Relaxed structures from a DFT study of Au on Cu's site at the intrinsic stacking fault on (111) in Cu (Fm-3m)

They can include metastable forms and reference structures, such as a clean host or a free molecule. Learned potentials proposed many of the starting structures, and made any amorphous part.

A guest at one site (AuCu131), relaxed in r2SCAN:
132
Lattice="7.5852 -4.3793 0 0 8.7586 0 0 0 22.7193" pbc="T T T"
Cu 1.264 -0.731 2.049
Cu -0.001 1.46 2.049
Cu 2.529 1.46 2.049
Cu 5.055 -2.919 2.053
Cu 3.792 -0.729 2.051
Cu 6.319 -0.729 2.053
Cu 5.058 1.461 2.053
Cu 1.264 3.648 2.051
Cu 6.322 3.65 2.051
Cu 3.794 3.65 2.053
Cu 0 5.837 2.053
Cu 2.528 5.837 2.053
Cu 6.32 -3.648 4.107
Cu 5.052 -1.457 4.112
Cu 7.583 -1.46 4.107
Cu 1.264 0.73 4.103
Cu 3.793 0.732 4.107
Cu 6.321 0.73 4.117
Cu 2.53 2.919 4.107
Cu 5.061 2.922 4.112
Cu 1.264 5.104 4.112
Cu 3.793 5.109 4.117
Cu 0.001 7.297 4.107
Cu 2.527 7.297 4.107
Cu 6.31 -2.183 6.163
Cu 2.53 -0.001 6.158
Cu 5.052 0.005 6.177
Cu 7.583 -0.006 6.177
Cu 1.264 2.192 6.158
Cu 3.803 2.196 6.163
Cu 6.327 2.191 6.177
Cu 2.53 4.373 6.177
Cu 5.061 4.384 6.177
Cu 7.583 4.378 6.158
Cu 1.264 6.557 6.163
Cu 3.786 6.57 6.177
Cu 5.046 -2.913 8.238
Cu 7.553 -2.901 8.185
Cu 3.789 -0.728 8.24
Cu 6.31 -0.724 8.238
Cu 2.56 1.478 8.185
Cu 5.067 1.467 8.238
Cu 1.264 3.646 8.24
Cu 3.804 3.655 8.238
Cu 6.324 3.651 8.24
Cu 0.001 5.827 8.238
Cu 2.528 5.827 8.238
Cu 1.264 7.992 8.185
Cu 5.052 -1.457 10.319
Cu 7.551 -1.41 10.318
Au 1.264 0.73 10.312
Cu 3.853 0.734 10.318
Cu 6.321 0.73 10.319
Cu 5.062 2.922 10.319
Cu 7.559 2.865 10.318
Cu 2.562 2.969 10.318
Cu 1.264 5.103 10.319
Cu 3.793 5.109 10.319
Cu 6.261 5.114 10.318
Cu 2.554 7.245 10.318
Cu 5.048 -2.915 12.406
Cu 3.792 -0.729 12.403
Cu 6.313 -0.724 12.406
Cu 5.066 1.464 12.406
Cu 1.264 3.648 12.403
Cu 6.322 3.65 12.403
Cu 3.801 3.655 12.406
Cu -0.001 5.829 12.406
Cu 2.529 5.829 12.406
Cu 7.557 -2.904 12.452
Cu 2.556 1.476 12.452
Cu 1.264 7.997 12.452
Cu 2.534 -1.463 14.48
Cu 5.059 -1.461 14.473
Cu 1.264 0.73 14.485
Cu 3.799 0.727 14.48
Cu 6.321 0.73 14.475
Cu 0 2.926 14.48
Cu 2.529 2.926 14.48
Cu 5.055 2.918 14.473
Cu 7.579 2.916 14.48
Cu 1.264 5.111 14.473
Cu 3.793 5.109 14.475
Cu 6.315 5.106 14.48
Cu 3.795 -2.19 16.535
Cu 6.322 -2.19 16.536
Cu 2.53 -0.001 16.537
Cu 5.058 -0.002 16.535
Cu 1.264 2.191 16.537
Cu 3.792 2.189 16.536
Cu 6.319 2.189 16.535
Cu 0.001 4.382 16.535
Cu 2.528 4.382 16.535
Cu 5.055 4.378 16.535
Cu 7.584 4.379 16.537
Cu 1.264 6.57 16.536
Cu 5.057 -2.92 18.594
Cu 1.264 -0.73 18.595
Cu 3.793 -0.73 18.594
Cu 6.322 -0.73 18.594
Cu 0 1.46 18.595
Cu 2.528 1.46 18.595
Cu 5.057 1.459 18.594
Cu 3.792 3.649 18.594
Cu 6.32 3.649 18.594
Cu 1.264 3.65 18.594
Cu 0 5.84 18.594
Cu 2.529 5.84 18.594
Cu 6.321 -3.649 20.653
Cu 2.528 -1.46 20.653
Cu 5.057 -1.46 20.652
Cu 1.264 0.73 20.653
Cu 3.793 0.73 20.653
Cu 6.321 0.73 20.653
Cu 0 2.919 20.653
Cu 2.528 2.919 20.653
Cu 5.057 2.92 20.652
Cu 1.264 5.109 20.652
Cu 3.793 5.109 20.653
Cu 0 7.299 20.653
Cu 3.792 -2.19 22.712
Cu 6.32 -2.189 22.712
Cu 0 0 22.711
Cu 2.529 0 22.711
Cu 5.057 0 22.712
Cu 1.264 2.19 22.711
Cu 3.793 2.19 22.712
Cu 6.321 2.19 22.712
Cu 0 4.379 22.712
Cu 2.528 4.379 22.712
Cu 5.057 4.379 22.712
Cu 1.264 6.568 22.712

A guest at one site (AuCu131), relaxed in r2SCAN:
132
Lattice="7.5852 -4.3793 0 0 8.7586 0 0 0 22.7193" pbc="T T T"
Cu 1.265 -0.731 2.044
Cu 3.791 -0.731 2.044
Cu 6.317 -0.727 2.048
Cu -0.001 1.462 2.044
Cu 2.528 1.46 2.04
Cu 5.058 1.462 2.044
Cu 1.262 3.649 2.044
Cu 3.794 3.649 2.044
Cu 6.325 3.652 2.048
Cu 2.528 5.834 2.048
Cu 5.057 -2.92 2.053
Cu 0 5.839 2.053
Cu 6.325 -3.645 4.112
Cu 5.051 -1.459 4.112
Cu 7.575 -1.454 4.099
Cu 1.263 0.729 4.095
Cu 3.794 0.729 4.095
Cu 6.317 0.735 4.112
Cu 2.528 2.921 4.095
Cu 5.067 2.926 4.099
Cu 1.262 5.103 4.112
Cu 3.795 5.103 4.112
Cu 0.006 7.3 4.112
Cu 2.528 7.287 4.099
Cu 2.528 -0.037 6.123
Cu 1.232 2.208 6.123
Cu 3.825 2.208 6.123
Cu 6.31 -2.183 6.175
Cu 0.002 0.001 6.176
Cu 5.055 0.001 6.176
Cu 7.574 0.006 6.175
Cu 6.332 2.196 6.175
Cu 2.528 4.377 6.176
Cu 5.067 4.385 6.175
Cu 1.264 6.557 6.175
Cu 3.792 6.557 6.175
Au 2.528 1.46 8.245
Cu 5.057 -2.92 8.252
Cu 7.526 -2.918 8.251
Cu 3.821 -0.782 8.251
Cu 6.32 -0.729 8.252
Cu 5.116 1.461 8.251
Cu 1.234 3.7 8.251
Cu 3.823 3.7 8.251
Cu 6.322 3.65 8.252
Cu 0 5.839 8.252
Cu 2.528 5.838 8.252
Cu 1.235 7.977 8.251
Cu 5.064 -1.466 10.333
Cu 7.584 -1.459 10.33
Cu 6.33 0.726 10.333
Cu 5.058 2.92 10.33
Cu 7.577 2.914 10.333
Cu 1.263 5.119 10.333
Cu 3.794 5.119 10.333
Cu 6.312 5.105 10.333
Cu 2.528 7.298 10.33
Cu 1.235 0.713 10.377
Cu 3.822 0.713 10.377
Cu 2.528 2.953 10.377
Cu 5.057 -2.92 12.408
Cu 7.579 -2.916 12.412
Cu 3.793 -0.737 12.412
Cu 6.319 -0.729 12.406
Cu 2.528 1.46 12.416
Cu 5.063 1.463 12.412
Cu 1.258 3.653 12.412
Cu 3.798 3.653 12.412
Cu 6.323 3.651 12.406
Cu 0 5.839 12.408
Cu 2.528 5.837 12.406
Cu 1.264 8.022 12.412
Cu 2.528 -1.461 14.473
Cu 5.058 -1.46 14.472
Cu 1.263 0.729 14.473
Cu 3.794 0.729 14.473
Cu 6.322 0.729 14.472
Cu -0.001 2.92 14.473
Cu 2.528 2.921 14.473
Cu 5.057 2.92 14.473
Cu 7.584 2.919 14.472
Cu 1.264 5.111 14.472
Cu 3.792 5.111 14.472
Cu 6.32 5.108 14.472
Cu 3.793 -2.189 16.531
Cu 6.321 -2.19 16.531
Cu 0 0 16.53
Cu 2.528 0 16.53
Cu 5.057 0 16.53
Cu 1.264 2.19 16.53
Cu 3.793 2.19 16.53
Cu 6.321 2.189 16.531
Cu 0 4.38 16.531
Cu 2.528 4.38 16.53
Cu 5.056 4.38 16.531
Cu 1.264 6.569 16.531
Cu 5.057 -2.92 18.59
Cu 1.264 -0.73 18.589
Cu 3.792 -0.73 18.589
Cu 6.321 -0.73 18.589
Cu 0 1.46 18.589
Cu 2.528 1.46 18.589
Cu 5.057 1.46 18.589
Cu 1.264 3.649 18.589
Cu 3.792 3.649 18.589
Cu 6.321 3.649 18.589
Cu 0 5.839 18.59
Cu 2.528 5.839 18.589
Cu 6.321 -3.649 20.648
Cu 2.528 -1.461 20.648
Cu 5.057 -1.46 20.648
Cu 1.264 0.73 20.647
Cu 3.793 0.73 20.647
Cu 6.321 0.73 20.648
Cu -0.001 2.92 20.648
Cu 2.528 2.92 20.647
Cu 5.058 2.92 20.648
Cu 1.264 5.109 20.648
Cu 3.793 5.109 20.648
Cu 0 7.299 20.648
Cu 6.32 -2.189 22.708
Cu 0.001 0.001 22.706
Cu 2.528 -0.001 22.704
Cu 5.056 0.001 22.706
Cu 7.584 0.001 22.708
Cu 1.264 2.19 22.704
Cu 3.793 2.19 22.704
Cu 6.322 2.19 22.708
Cu 2.528 4.378 22.706
Cu 5.058 4.38 22.708
Cu 1.264 6.567 22.708
Cu 3.793 6.567 22.708

A guest at one site (AuCu131), relaxed in r2SCAN:
132
Lattice="7.5852 -4.3793 0 0 8.7586 0 0 0 22.7193" pbc="T T T"
Cu 5.047 -2.914 2.036
Cu 1.266 -0.731 2.032
Cu 3.789 -0.725 2.048
Cu 6.319 -0.736 2.048
Cu 0 1.462 2.032
Cu 2.539 1.466 2.036
Cu 5.063 1.461 2.048
Cu 1.266 3.644 2.048
Cu 6.319 3.649 2.032
Cu 3.797 3.654 2.048
Cu 0 5.827 2.036
Cu 2.522 5.84 2.048
Cu 6.289 -3.631 4.061
Cu 2.527 -1.459 4.112
Cu 5.046 -1.454 4.11
Cu 1.296 0.748 4.061
Cu 3.803 0.736 4.11
Cu 6.321 0.718 4.11
Cu 0 2.918 4.112
Cu 2.539 2.925 4.11
Cu 5.058 2.92 4.112
Cu 1.264 5.097 4.11
Cu 3.782 5.115 4.11
Cu 0 7.262 4.061
Cu 3.792 -2.19 6.187
Cu 6.291 -2.138 6.187
Au 0 0 6.186
Cu 2.588 0 6.187
Cu 5.057 0 6.187
Cu 6.291 2.138 6.187
Cu 1.294 2.241 6.187
Cu 3.793 2.19 6.187
Cu 0 4.379 6.187
Cu 2.528 4.379 6.187
Cu 4.998 4.379 6.187
Cu 1.294 6.518 6.187
Cu 5.058 -2.92 8.262
Cu 1.296 -0.748 8.311
Cu 3.803 -0.735 8.264
Cu 6.321 -0.718 8.264
Cu 0 1.496 8.311
Cu 2.527 1.459 8.262
Cu 5.047 1.454 8.264
Cu 3.782 3.644 8.264
Cu 6.289 3.631 8.311
Cu 1.264 3.661 8.264
Cu 0 5.84 8.262
Cu 2.538 5.833 8.264
Cu 6.319 -3.648 10.344
Cu 2.537 -1.465 10.341
Cu 5.062 -1.461 10.33
Cu 1.266 0.731 10.344
Cu 3.789 0.726 10.33
Cu 6.319 0.735 10.33
Cu 0 2.93 10.341
Cu 2.524 2.919 10.33
Cu 5.048 2.914 10.341
Cu 1.266 5.114 10.33
Cu 3.796 5.105 10.33
Cu 0 7.297 10.344
Cu 5.055 -2.919 12.405
Cu 1.265 -0.731 12.407
Cu 3.794 -0.73 12.404
Cu 6.32 -0.728 12.404
Cu 0 1.461 12.407
Cu 2.53 1.461 12.405
Cu 5.056 1.458 12.404
Cu 3.791 3.649 12.404
Cu 6.32 3.649 12.407
Cu 1.265 3.651 12.404
Cu 0 5.837 12.405
Cu 2.53 5.838 12.404
Cu 6.321 -3.649 14.468
Cu 2.529 -1.46 14.467
Cu 5.057 -1.459 14.467
Cu 1.265 0.73 14.468
Cu 3.793 0.729 14.467
Cu 6.32 0.73 14.467
Cu 0 2.921 14.467
Cu 2.528 2.92 14.467
Cu 5.056 2.919 14.467
Cu 1.265 5.11 14.467
Cu 3.793 5.108 14.467
Cu 0 7.298 14.468
Cu 3.793 -2.19 16.524
Cu 6.321 -2.19 16.525
Cu 0 0 16.525
Cu 2.528 0 16.525
Cu 5.057 0 16.526
Cu 1.264 2.19 16.525
Cu 3.792 2.189 16.524
Cu 6.321 2.19 16.525
Cu 0 4.38 16.524
Cu 2.528 4.379 16.526
Cu 5.057 4.379 16.525
Cu 1.264 6.569 16.525
Cu 5.056 -2.919 18.584
Cu 1.264 -0.73 18.583
Cu 3.792 -0.73 18.584
Cu 6.321 -0.73 18.584
Cu 0 1.46 18.583
Cu 2.529 1.46 18.584
Cu 5.057 1.46 18.584
Cu 1.264 3.649 18.584
Cu 3.793 3.649 18.584
Cu 6.321 3.649 18.583
Cu 0 5.838 18.584
Cu 2.528 5.839 18.584
Cu 6.32 -3.649 20.64
Cu 2.527 -1.459 20.642
Cu 5.055 -1.459 20.644
Cu 1.265 0.73 20.64
Cu 3.794 0.731 20.644
Cu 6.321 0.728 20.644
Cu 0 2.918 20.642
Cu 2.53 2.92 20.644
Cu 5.058 2.92 20.642
Cu 1.264 5.108 20.644
Cu 3.791 5.11 20.644
Cu 0 7.298 20.64
Cu 3.788 -2.187 22.704
Cu 6.319 -2.19 22.699
Cu 0 0 22.695
Cu 2.529 0.002 22.699
Cu 5.057 0 22.708
Cu 1.266 2.189 22.699
Cu 3.797 2.192 22.704
Cu 6.322 2.188 22.699
Cu 0 4.374 22.704
Cu 2.528 4.379 22.708
Cu 5.056 4.381 22.699
Cu 1.263 6.568 22.699

A guest at one site (AuCu131), relaxed in r2SCAN:
132
Lattice="7.5852 -4.3793 0 0 8.7586 0 0 0 22.7193" pbc="T T T"
Cu 5.057 -2.92 2.059
Cu 7.526 -2.92 2.059
Cu 3.822 -0.781 2.059
Cu 6.321 -0.73 2.059
Au 2.528 1.46 2.059
Cu 5.116 1.46 2.059
Cu 6.321 3.649 2.059
Cu 1.235 3.701 2.059
Cu 3.822 3.701 2.059
Cu 0 5.839 2.059
Cu 2.528 5.839 2.059
Cu 1.235 7.977 2.059
Cu 2.528 -1.458 4.135
Cu 5.067 -1.466 4.136
Cu 6.331 0.724 4.136
Cu 0.001 2.919 4.135
Cu 5.055 2.919 4.135
Cu 7.575 2.914 4.136
Cu 1.264 5.121 4.136
Cu 3.793 5.121 4.136
Cu 6.311 5.103 4.136
Cu 1.233 0.712 4.185
Cu 3.824 0.712 4.185
Cu 2.528 2.956 4.185
Cu 3.795 -2.184 6.198
Cu 6.325 -2.194 6.198
Cu 2.528 -0.002 6.214
Cu 5.067 -0.006 6.211
Cu 1.263 2.191 6.214
Cu 3.794 2.191 6.214
Cu 6.317 2.185 6.198
Cu 0.006 4.378 6.198
Cu 2.528 4.391 6.211
Cu 5.051 4.378 6.198
Cu 7.575 4.373 6.211
Cu 1.262 6.575 6.198
Cu 5.057 -2.92 8.257
Cu 1.262 -0.73 8.266
Cu 3.794 -0.73 8.266
Cu 6.325 -0.732 8.261
Cu -0.001 1.458 8.266
Cu 2.528 1.46 8.269
Cu 5.057 1.458 8.266
Cu 6.317 3.647 8.261
Cu 1.265 3.651 8.266
Cu 3.791 3.651 8.266
Cu 0 5.839 8.257
Cu 2.528 5.844 8.261
Cu 2.528 -1.459 10.326
Cu 5.058 -1.46 10.324
Cu 1.264 0.73 10.328
Cu 3.793 0.73 10.328
Cu 6.322 0.729 10.324
Cu 0.001 2.919 10.326
Cu 2.528 2.92 10.328
Cu 5.056 2.919 10.326
Cu 7.584 2.919 10.324
Cu 1.264 5.111 10.324
Cu 3.793 5.111 10.324
Cu 6.32 5.108 10.324
Cu 5.057 -2.92 12.394
Cu 1.264 -0.73 12.395
Cu 3.793 -0.73 12.395
Cu 6.321 -0.73 12.393
Cu 0 1.46 12.395
Cu 2.528 1.46 12.396
Cu 5.057 1.46 12.395
Cu 1.264 3.65 12.395
Cu 3.793 3.65 12.395
Cu 6.321 3.65 12.393
Cu 0 5.839 12.394
Cu 2.528 5.839 12.393
Cu 6.321 -3.649 14.457
Cu 2.528 -1.461 14.457
Cu 5.057 -1.46 14.457
Cu 1.264 0.73 14.456
Cu 3.793 0.73 14.456
Cu 6.321 0.73 14.457
Cu -0.001 2.92 14.457
Cu 2.528 2.92 14.456
Cu 5.057 2.92 14.457
Cu 1.264 5.109 14.457
Cu 3.793 5.109 14.457
Cu 0 7.299 14.457
Cu 6.32 -2.189 16.516
Cu 0.001 0 16.514
Cu 2.528 -0.001 16.512
Cu 5.056 0 16.514
Cu 7.584 0.001 16.516
Cu 1.264 2.19 16.512
Cu 3.793 2.19 16.512
Cu 6.322 2.19 16.516
Cu 2.528 4.378 16.514
Cu 5.058 4.38 16.516
Cu 1.264 6.567 16.516
Cu 3.793 6.567 16.516
Cu 5.057 -2.92 18.579
Cu 1.265 -0.731 18.571
Cu 3.791 -0.731 18.571
Cu 6.317 -0.727 18.575
Cu -0.001 1.461 18.571
Cu 2.528 1.46 18.567
Cu 5.057 1.461 18.571
Cu 1.262 3.649 18.571
Cu 3.794 3.649 18.571
Cu 6.325 3.652 18.575
Cu 0 5.839 18.579
Cu 2.528 5.834 18.575
Cu 6.325 -3.645 20.639
Cu 5.051 -1.459 20.639
Cu 7.575 -1.454 20.627
Cu 1.263 0.729 20.623
Cu 3.794 0.729 20.623
Cu 6.317 0.734 20.639
Cu 2.528 2.921 20.623
Cu 5.067 2.925 20.627
Cu 1.262 5.103 20.639
Cu 3.795 5.103 20.639
Cu 0.006 7.3 20.639
Cu 2.528 7.287 20.627
Cu 6.311 -2.184 22.701
Cu 0.001 0.001 22.703
Cu 2.528 -0.037 22.652
Cu 5.055 0.001 22.703
Cu 7.575 0.006 22.701
Cu 1.232 2.208 22.652
Cu 3.824 2.208 22.652
Cu 6.331 2.196 22.701
Cu 2.528 4.378 22.703
Cu 5.067 4.385 22.701
Cu 1.264 6.557 22.701
Cu 3.793 6.557 22.701

A guest at one site (AuCu131), relaxed in r2SCAN:
132
Lattice="7.5852 -4.3793 0 0 8.7586 0 0 0 22.7193" pbc="T T T"
Cu 5.058 -2.92 2.071
Cu 1.296 -0.748 2.122
Cu 3.803 -0.736 2.073
Cu 6.321 -0.718 2.073
Cu 0 1.497 2.122
Cu 2.527 1.459 2.071
Cu 5.046 1.454 2.073
Cu 3.782 3.643 2.073
Cu 6.289 3.631 2.122
Cu 1.264 3.661 2.073
Cu 0 5.841 2.071
Cu 2.539 5.833 2.073
Cu 2.539 -1.466 4.147
Cu 5.063 -1.461 4.135
Cu 3.789 0.725 4.135
Cu 6.319 0.736 4.135
Cu 0 2.931 4.147
Cu 2.522 2.918 4.135
Cu 5.047 2.914 4.147
Cu 1.266 5.115 4.135
Cu 3.797 5.105 4.135
Cu 6.319 -3.648 4.151
Cu 1.266 0.731 4.151
Cu 0 7.297 4.151
Cu 3.797 -2.192 6.198
Cu 6.322 -2.188 6.203
Cu 0 0 6.206
Cu 2.529 -0.002 6.203
Cu 5.057 0 6.194
Cu 1.263 2.191 6.203
Cu 3.788 2.187 6.198
Cu 6.319 2.19 6.203
Cu 0 4.384 6.198
Cu 2.528 4.379 6.194
Cu 5.056 4.378 6.203
Cu 1.266 6.569 6.203
Cu 5.058 -2.92 8.259
Cu 1.265 -0.73 8.261
Cu 3.794 -0.731 8.257
Cu 6.321 -0.728 8.257
Cu 0 1.46 8.261
Cu 2.528 1.459 8.259
Cu 5.055 1.459 8.257
Cu 3.791 3.649 8.257
Cu 6.32 3.649 8.261
Cu 1.264 3.651 8.257
Cu 0 5.84 8.259
Cu 2.53 5.838 8.257
Cu 6.321 -3.649 10.321
Cu 2.529 -1.46 10.32
Cu 5.057 -1.46 10.32
Cu 1.264 0.73 10.321
Cu 3.792 0.73 10.32
Cu 6.321 0.73 10.32
Cu 0 2.92 10.32
Cu 2.528 2.919 10.32
Cu 5.056 2.919 10.32
Cu 1.264 5.109 10.32
Cu 3.793 5.109 10.32
Cu 0 7.299 10.321
Cu 5.056 -2.919 12.39
Cu 1.264 -0.73 12.388
Cu 3.792 -0.73 12.389
Cu 6.321 -0.73 12.389
Cu 0 1.46 12.388
Cu 2.529 1.46 12.39
Cu 5.057 1.46 12.389
Cu 1.264 3.649 12.389
Cu 3.793 3.65 12.389
Cu 6.321 3.649 12.388
Cu 0 5.838 12.39
Cu 2.528 5.839 12.389
Cu 6.32 -3.649 14.449
Cu 1.265 0.73 14.449
Cu 0 7.298 14.449
Cu 2.528 -1.459 14.451
Cu 5.055 -1.459 14.453
Cu 3.794 0.731 14.453
Cu 6.321 0.728 14.453
Cu 0 2.919 14.451
Cu 2.53 2.92 14.453
Cu 5.058 2.92 14.451
Cu 1.264 5.108 14.453
Cu 3.791 5.11 14.453
Cu 3.788 -2.187 16.511
Cu 6.319 -2.19 16.507
Cu 0 0 16.503
Cu 2.529 0.002 16.507
Cu 5.057 0 16.515
Cu 1.266 2.189 16.507
Cu 3.797 2.192 16.511
Cu 6.322 2.188 16.507
Cu 0 4.374 16.511
Cu 2.528 4.379 16.515
Cu 5.056 4.381 16.507
Cu 1.263 6.568 16.507
Cu 5.047 -2.914 18.562
Cu 1.266 -0.731 18.559
Cu 3.789 -0.725 18.575
Cu 6.319 -0.736 18.575
Cu 0 1.462 18.559
Cu 2.539 1.466 18.562
Cu 5.063 1.461 18.575
Cu 1.266 3.644 18.575
Cu 6.319 3.648 18.559
Cu 3.797 3.654 18.575
Cu 0 5.827 18.562
Cu 2.522 5.84 18.575
Cu 6.289 -3.631 20.588
Cu 2.527 -1.459 20.639
Cu 5.046 -1.454 20.637
Cu 1.296 0.748 20.588
Cu 3.803 0.736 20.637
Cu 6.321 0.718 20.637
Cu 0 2.918 20.639
Cu 2.539 2.925 20.637
Cu 5.058 2.92 20.639
Cu 1.264 5.097 20.637
Cu 3.782 5.115 20.637
Cu 0 7.262 20.588
Cu 3.793 -2.19 22.714
Cu 6.291 -2.138 22.714
Au 0 0 22.714
Cu 2.588 0 22.714
Cu 5.057 0 22.714
Cu 6.291 2.138 22.714
Cu 1.294 2.241 22.714
Cu 3.793 2.19 22.714
Cu 0 4.379 22.714
Cu 2.528 4.379 22.714
Cu 4.997 4.379 22.714
Cu 1.294 6.517 22.714
